Relaxed structures from a DFT study of interstitial O near the interface of HfO2/SiO2 on Si(001)

They can include metastable forms and reference structures, such as a clean host or a free molecule. Learned potentials proposed many of the starting structures, and made any amorphous part.

A periodic cell (H8Hf66O261Si244, charge -1, net moment 1 μB), relaxed in HSE06:
579
Lattice="10.8885 10.8885 0 -10.8885 10.8885 0 1.0762 -0.3654 37.9438" pbc="T T T"
O -2.546 8.111 0.214
O -8.015 13.614 0.166
O 2.875 13.613 0.161
O -2.549 19.003 0.213
Si -1.405 9.265 0.262
Si -6.838 14.738 0.292
Si 4.052 14.738 0.288
Si -1.404 20.153 0.258
Si 1.615 1.727 0.429
Si 2.027 7.056 0.371
Si -6.763 9.389 0.432
Si 4.128 9.392 0.435
Si 1.617 12.615 0.426
Si 2.026 17.941 0.366
Si -3.667 6.973 0.499
Si -3.667 17.863 0.5
Si -1.69 3.573 0.624
Si -3.363 12.683 0.58
Si 7.525 12.683 0.579
Si -1.691 14.463 0.623
Si 0.266 8.151 1.546
Si 0.266 19.038 1.543
Si -8.038 10.942 1.628
Si 2.85 10.945 1.629
Si 3.046 5.464 1.718
Si -2.384 10.904 1.716
Si 8.505 10.905 1.715
Si -5.195 13.671 1.665
Si 5.693 13.672 1.664
Si 3.046 16.351 1.714
Si -2.558 5.387 1.804
Si -5.232 8.195 1.752
Si 5.657 8.196 1.754
Si -2.558 16.276 1.804
Si 0.122 2.764 1.864
Si 0.123 13.652 1.859
Si -1.079 6.798 2.995
Si -9.34 9.533 3.001
Si 1.549 9.536 3.001
Si -3.831 9.573 3.05
Si -6.594 12.268 2.983
Si 4.293 12.271 2.983
Si -1.078 17.685 2.995
Si 1.583 4.162 3.072
Si -6.527 6.801 3.126
Si 4.362 6.802 3.129
Si 7.058 9.575 3.051
Si 1.582 15.05 3.068
Si -1.086 1.293 3.197
Si -3.944 4.111 3.161
Si -1.083 12.181 3.192
Si -3.942 14.998 3.161
Si -2.52 2.713 4.44
Si 0.235 5.495 4.441
Si -7.954 8.192 4.387
Si -2.459 8.168 4.371
Si 2.933 8.195 4.387
Si -5.233 10.919 4.386
Si 5.653 10.921 4.386
Si -7.935 13.631 4.38
Si -2.515 13.598 4.437
Si 2.951 13.633 4.38
Si 0.236 16.381 4.44
Si -2.458 19.056 4.371
Si -5.225 5.471 4.538
Si -10.609 10.838 4.497
Si 0.279 10.84 4.496
Si -5.223 16.359 4.537
Si -1.134 4.099 5.772
Si 4.278 4.084 5.804
Si -3.808 6.84 5.803
Si 1.59 6.851 5.781
Si -6.578 9.546 5.76
Si -1.128 9.501 5.796
Si 4.307 9.549 5.76
Si -9.257 12.263 5.787
Si -3.88 12.254 5.781
Si 1.628 12.265 5.787
Si 7.001 12.258 5.784
Si -1.131 14.982 5.771
Si 4.274 14.974 5.805
Si -3.806 17.727 5.802
Si 1.592 17.735 5.781
Si -1.128 20.387 5.797
Si 0.239 2.737 7.126
Si 2.934 5.478 7.131
Si -5.2 8.197 7.138
Si 5.686 8.197 7.133
Si -2.499 10.89 7.116
Si 8.387 10.892 7.11
Si -5.219 13.624 7.14
Si 0.238 13.621 7.133
Si 5.655 13.623 7.146
Si 2.934 16.364 7.139
Si -2.472 5.457 7.166
Si 0.231 8.167 7.168
Si -7.908 10.911 7.159
Si 2.974 10.913 7.161
Si -2.47 16.341 7.162
Si 0.232 19.048 7.166
Si -1.146 1.371 8.466
Si -3.865 4.087 8.497
Si 1.585 4.123 8.486
Si -6.566 6.815 8.49
Si -1.122 6.82 8.54
Si 4.321 6.814 8.484
Si -9.289 9.532 8.495
Si 1.595 9.539 8.502
Si -3.833 9.55 8.505
Si 7.051 9.554 8.497
Si -6.54 12.272 8.521
Si -1.148 12.256 8.477
Si 4.328 12.275 8.532
Si -3.857 14.976 8.501
Si 1.585 15.007 8.494
Si -1.117 17.695 8.537
Si 0.198 -0.008 9.816
Si -2.512 2.713 9.85
Si 2.987 2.795 9.825
Si 0.192 10.879 9.835
Si -5.214 5.45 9.862
Si 0.235 5.453 9.883
Si 5.676 5.456 9.857
Si -7.906 8.187 9.858
Si -2.495 8.188 9.894
Si 2.982 8.185 9.852
Si 8.393 8.183 9.869
Si -5.158 10.922 9.873
Si 5.718 10.919 9.866
Si -2.506 13.605 9.864
Si 2.965 13.676 9.855
Si 0.236 16.331 9.892
Si 1.601 1.387 11.054
Si 1.564 12.279 11.1
Si -1.177 4.094 11.19
Si -3.873 6.813 11.226
Si 1.612 6.832 11.213
Si 7.017 6.825 11.214
Si -6.5 9.542 11.194
Si 4.384 9.536 11.193
Si 9.734 9.55 11.244
Si -1.167 14.974 11.216
Si 1.617 17.712 11.216
Si 4.344 4.115 11.264
Si -1.158 9.561 11.28
Si -3.828 12.258 11.297
Si 7.056 12.251 11.281
Si 4.344 14.998 11.274
Si 0.218 2.667 12.405
Si -7.882 10.991 12.393
Si 2.988 10.969 12.39
Si 0.184 13.544 12.494
Si -2.526 5.455 12.586
Si 2.995 5.529 12.598
Si -5.176 8.188 12.63
Si 0.25 8.186 12.576
Si 5.718 8.191 12.632
Si -2.525 16.362 12.569
Si 2.993 16.406 12.611
Si 0.253 19.084 12.555
Si 8.358 10.847 12.685
Si -2.516 10.886 12.729
Si -5.183 13.636 12.656
Si 5.71 13.62 12.657
Si 1.562 4.053 13.696
Si -9.179 9.614 13.723
Si 1.681 9.628 13.75
Si 1.58 14.929 13.737
Si -1.05 1.32 13.877
Si -1.128 6.826 13.92
Si -6.578 12.219 13.928
Si 4.31 12.189 13.903
Si -1.12 17.729 13.896
Si -6.605 6.93 14.043
Si 4.28 6.937 14.037
Si -1.116 12.257 14.034
Si -3.853 15.029 14.021
Si -3.855 9.495 14.141
Si 7.045 14.992 14.05
Si 7.048 9.477 14.162
Si 0.084 16.111 15.04
Si 0.598 0.192 15.135
Si 2.649 2.534 15.066
Si 0.072 5.187 15.056
Si 2.693 13.398 15.085
Si -2.098 2.933 15.172
Si -7.57 8.793 15.204
Si 3.296 8.779 15.208
Si -5.756 10.418 15.225
Si 5.126 10.398 15.219
Si 0.589 11.1 15.189
Si -4.999 5.783 15.309
Si 5.877 5.78 15.303
Si -2.188 13.933 15.306
Si 8.297 7.828 15.474
Si -2.611 7.869 15.451
O 1.592 1.404 15.588
O -1.017 4.083 15.644
O 1.619 12.29 15.613
O -1.059 15.075 15.602
O -3.781 6.777 15.731
O 7.09 6.775 15.747
H 0.852 5.814 16.143
H 0.889 16.744 16.104
O 3.044 3.359 16.406
O 3.232 14.151 16.414
O 8.361 12.971 16.507
O 0.341 21.144 16.528
O 0.364 10.248 16.57
H -5.476 10.842 16.624
H 5.397 10.843 16.616
O -2.828 13.314 16.645
O 5.147 5.417 16.705
O 2.516 8.628 16.673
O -8.353 8.692 16.669
O 5.176 16.356 16.742
O -1.952 8.13 16.938
O -1.899 18.918 16.954
Si 1.328 9.354 17.536
Si 1.329 20.291 17.514
O 6.691 14.499 17.645
Si 2.537 3.46 17.941
O -4.908 14.139 17.91
O 1.011 4.009 18.022
O -0.881 5.939 17.976
Si 7.965 13.57 17.957
Si 2.837 14.284 17.981
O -0.643 16.789 17.963
Si 5.184 4.618 18.101
Si 5.531 15.523 18.07
Si -1.092 7.533 18.19
O 0.358 8.253 18.221
Si -3.373 13.594 18.16
O -0.638 14.017 18.176
O 1.584 15.27 18.188
Si -0.983 18.344 18.186
O 0.4 19.186 18.227
O -1.617 3.458 18.521
O 2.681 2.002 18.595
O 3.648 4.434 18.615
Si -0.398 4.536 18.642
O -8.882 10.343 18.64
O 2.656 12.808 18.584
Si -0.003 15.421 18.617
O 2.05 10.248 18.672
O 4.174 14.898 18.659
O -3.681 12.151 18.832
O 7.414 12.45 18.962
O -2.509 14.551 19.1
O 5.991 5.472 19.223
O -4.725 5.507 19.271
Si 2.095 11.634 19.52
Si -8.806 11.712 19.502
O -1.873 7.757 19.62
O -1.755 18.541 19.628
O 0.571 1.302 19.872
O 0.588 12.041 19.918
O -4.252 9.939 19.991
O 6.672 10.108 19.974
O -0.161 4.792 20.207
Si -3.435 11.347 20.184
Si 7.525 11.476 20.242
O -0.04 15.713 20.209
O -1.82 11.148 20.337
O 9.126 11.221 20.413
Si -4.463 5.163 20.828
Si -4.608 16.132 20.785
O -7.954 11.518 20.852
O 2.981 11.476 20.86
Si -0.489 1.073 21.041
Si -0.566 11.897 20.995
O -3.047 4.503 21.182
Si -1.698 7.996 21.218
Si -1.625 18.837 21.215
Hf 5.959 8.824 21.282
O 6.097 6.721 21.433
Hf -4.918 8.75 21.357
O -5.667 15.047 21.396
O 5.267 15.077 21.427
O -3.169 15.784 21.437
O -4.51 6.641 21.508
O -0.523 8.945 21.576
O -3.858 12.023 21.592
O 7.071 12.12 21.641
O -0.581 19.923 21.609
O 3.239 5.802 21.679
Hf -1.168 15.338 21.682
O 3.198 16.653 21.666
Hf -1.138 4.496 21.834
O -6.792 8.222 21.822
O -0.91 13.301 21.813
O -0.835 2.45 21.898
O 4.09 8.32 21.933
O 7.827 8.418 21.924
O -1.569 6.585 22.072
O -3.031 8.546 22.07
O -1.402 17.488 22.148
O 1.505 18.609 22.145
O 2.813 3.179 22.18
Si 3.852 4.396 22.195
O 1.524 7.714 22.181
O 2.858 14.047 22.166
Si 3.877 15.281 22.186
O 0.171 0.325 22.321
O 0.015 11.157 22.328
Si 2.992 7.223 22.39
Si 2.969 18.092 22.352
O -5.538 10.264 22.587
O 5.412 10.287 22.575
Hf -7.764 11.943 22.764
Hf 3.139 11.938 22.77
Hf 0.664 9.264 23.131
O 0.33 15.616 23.08
Hf -3.347 17.4 23.144
Hf 0.673 20.161 23.116
O 0.397 4.832 23.175
Hf -3.303 6.643 23.332
O -8.313 9.981 23.273
O 2.549 9.995 23.294
Hf -4.337 11.729 23.496
Hf 6.571 11.76 23.527
O -6.017 12.838 23.57
O 4.891 12.854 23.573
O 1.59 1.837 23.748
O 1.544 12.709 23.651
O -4.427 5.026 23.838
O 3.828 15.513 23.838
O -4.471 15.867 23.847
Hf -0.453 1.576 23.945
O 3.821 4.621 23.852
Hf -0.494 12.45 23.898
O -2.062 15.703 23.926
O -2.033 4.888 23.965
O -5.038 7.625 24.002
O 5.866 7.591 23.989
O -2.523 12.859 23.967
O 8.402 12.895 24.003
O 3.313 18.13 24.025
O 3.325 7.227 24.06
Hf -6.483 9.216 24.142
Hf 4.441 9.19 24.101
Hf 1.813 14.719 24.129
Hf 1.844 3.847 24.201
Hf -0.518 16.946 24.59
O 0.518 18.766 24.641
O 0.552 7.852 24.675
O -0.263 10.649 24.737
O 10.626 10.643 24.722
O -2.263 18.264 24.68
Hf -0.468 6.054 24.751
O -2.177 7.458 24.797
O -4.678 10.155 24.887
O 6.207 10.166 24.882
Hf 5.04 5.949 24.989
Hf -3.399 14.494 24.999
Hf 7.49 14.516 25.012
Hf 5.017 16.829 24.979
O -7.18 11.215 25.076
O 3.702 11.249 25.059
O 0.108 13.939 25.237
O 0.106 3.08 25.274
O 1.33 16.401 25.345
O 1.363 5.503 25.482
O -4.329 12.562 25.52
O 6.563 12.585 25.525
Hf -6.356 13.091 25.708
Hf 4.521 13.101 25.697
O 2.707 3.016 25.913
O 2.69 13.91 25.853
O 5.568 14.921 25.938
Hf 2.152 7.339 26.011
O -7.213 8.768 26.03
O 3.704 8.795 26.013
O -5.317 14.9 25.963
Hf 2.098 18.207 25.974
O -4.221 6.302 26.331
O 6.654 6.295 26.34
O 3.744 6.042 26.513
O -2.284 9.782 26.525
O 8.593 9.763 26.466
O -1.109 16.923 26.512
O 3.703 16.919 26.481
O -1.122 6.009 26.621
Hf 8.287 7.565 26.68
Hf -4.064 10.668 26.739
Hf 6.822 10.653 26.736
Hf -2.605 7.601 26.791
Hf 10.505 10.426 26.774
Hf -0.363 10.451 26.779
O 1.442 0.779 26.863
O -2.921 3.773 26.911
O 1.273 9.138 26.873
Hf -7.883 10.477 26.909
Hf 3.019 10.489 26.899
O 1.454 11.677 26.862
O -2.915 14.652 26.903
O 1.268 20.026 26.86
O 9.913 12.345 27.048
O -0.966 12.362 27.055
Hf 0.921 13.612 27.124
Hf 0.926 2.717 27.171
O 4.673 11.815 27.345
O -6.211 11.806 27.353
O -4.394 8.85 27.563
O 6.479 8.855 27.554
Hf -4.402 4.935 27.89
Hf -4.392 15.812 27.887
O -0.929 7.941 28.032
O 1.868 17.765 28.03
O -0.915 18.849 27.952
O 1.943 6.926 28.074
O -0.522 3.921 28.209
O -3.639 12.049 28.178
O 7.245 12.035 28.176
O -0.508 14.829 28.169
O 2.221 3.808 28.329
O 2.235 14.674 28.295
Hf -2.024 13.413 28.377
Hf 8.852 13.396 28.37
Hf 3.373 5.487 28.492
O -5.998 14.585 28.495
O 4.891 14.59 28.477
Hf 3.348 16.37 28.468
O -2.849 17.064 28.499
O -2.887 6.187 28.552
Hf -0.918 16.787 28.659
Hf -0.952 5.869 28.751
O -5.707 6.422 28.828
O 5.214 6.414 28.852
O -8.124 9.706 28.868
O 2.771 9.732 28.866
O -0.271 10.339 28.866
O 10.604 10.339 28.863
Hf 0.824 8.522 28.971
Hf 0.813 19.417 28.954
Hf -5.306 12.779 29.202
Hf 5.58 12.776 29.196
O 0.921 1.877 29.364
Hf -5.135 8.354 29.385
Hf 5.766 8.352 29.38
O 0.902 12.779 29.369
O -3.604 14.367 29.41
O 7.282 14.363 29.408
O -5.505 10.495 29.653
O 5.394 10.512 29.656
O -7.172 12.402 29.906
O 3.714 12.412 29.899
O 0.168 6.944 30.112
O 0.133 17.857 30.086
Hf 2.356 2.989 30.204
Hf 2.344 13.878 30.187
O -1.639 12.759 30.262
O 9.256 12.767 30.261
O 2.893 5.122 30.382
O -3.527 8.235 30.378
O 7.373 8.231 30.374
O 2.854 16.017 30.356
Hf -7.304 10.373 30.522
Hf 3.595 10.381 30.519
Hf -0.008 11.387 30.575
Hf 10.882 11.385 30.575
O -1.353 4.65 30.775
O -1.351 15.512 30.769
O -6.481 8.496 30.901
O 4.414 8.502 30.895
O 0.906 9.366 30.878
O 0.906 20.26 30.87
O 5.854 13.38 31.246
O -5.038 13.381 31.25
Hf -2.964 14.14 31.392
Hf 7.919 14.136 31.39
O 1.934 0.855 31.614
O 1.935 11.739 31.608
O 1.066 3.698 31.667
O 1.071 14.576 31.676
Si -3.176 8.426 31.94
Si 7.711 8.423 31.938
Si -0.303 4.501 31.982
O 3.524 14.305 32.04
Si -0.303 15.379 31.974
O 3.514 3.4 32.066
O -3.815 4.928 32.098
Hf 0.274 7.872 32.132
O -3.815 15.817 32.1
Hf 0.267 18.761 32.12
O -1.716 7.865 32.188
O -1.719 18.753 32.198
O 2.403 7.225 32.259
O -3.421 9.968 32.331
O 7.464 9.966 32.328
O -1.007 10.995 32.279
O 9.878 10.992 32.274
O 2.4 18.114 32.253
Hf 2.514 16.088 32.446
Hf 2.521 5.2 32.458
Si -6.061 13.491 32.517
Si 4.825 13.498 32.508
O 0.357 5.822 32.618
O -3.062 12.614 32.643
O 7.826 12.611 32.64
O 0.356 16.711 32.592
O -7.681 9.85 32.703
O 3.214 9.852 32.704
O -4.371 7.602 32.765
O 6.512 7.601 32.76
Si 8.414 11.148 32.928
Si -2.471 11.152 32.931
O -6.647 12.019 32.894
O 4.234 12.028 32.885
O 4.738 5.966 32.955
Hf -6.83 7.965 32.956
Hf 4.064 7.968 32.952
Si -8.153 11.37 32.999
Si 2.733 11.371 32.994
O 4.741 16.857 32.953
O -1.09 3.597 33.106
Si -4.5 5.954 33.102
Si 6.385 5.952 33.103
O -1.087 14.486 33.11
O 0.299 8.713 33.932
O -5.459 14.196 33.859
O 5.426 14.198 33.853
O 0.299 19.595 33.925
O 1.922 0.785 34.325
O 1.92 11.676 34.32
O 2.45 5.224 34.422
O 2.441 16.113 34.411
O -3.691 5.851 34.517
O -3.695 16.743 34.519
O -2.614 10.969 34.556
O 8.273 10.967 34.553
Si -0.886 3.441 34.759
O 3.429 7.64 34.816
Si -0.886 14.332 34.762
O 3.421 18.526 34.816
O 0.635 2.885 35.117
O 0.634 13.774 35.121
O -1.252 4.909 35.316
O -1.617 7.46 35.258
O -2.077 13.398 35.285
O 8.812 13.395 35.281
O -1.254 15.8 35.317
O -1.621 18.351 35.257
O 3.495 2.525 35.355
Si 2.461 6.476 35.438
Si -0.124 8.139 35.366
O 3.494 13.414 35.351
Si -5.77 13.677 35.385
Si 5.117 13.677 35.38
Si 2.453 17.36 35.433
Si -0.127 19.025 35.36
Si 1.966 1.946 35.465
Si -2.398 6.062 35.488
O -4.674 12.463 35.529
O 6.214 12.463 35.522
Si 1.965 12.834 35.463
Si -2.4 16.952 35.488
Si -3.062 12.137 35.572
Si 7.825 12.137 35.569
O 0.954 6.997 35.736
O 0.947 17.88 35.733
O -0.076 9.218 36.611
O -5.445 14.678 36.633
O 5.444 14.678 36.628
O -0.075 20.104 36.607
O 1.886 1.248 36.925
O 2.889 5.915 36.904
O 1.89 12.132 36.922
O 2.884 16.799 36.9
O -3.022 6.008 36.986
O -3.023 16.898 36.987
O -2.73 11.68 37.077
O 8.157 11.682 37.075
H -0.132 3.636 37.241
H -5.04 9.6 37.167
H 5.851 9.601 37.17
H -0.134 14.527 37.24
O -6.769 7.894 37.899
O 4.12 7.898 37.904
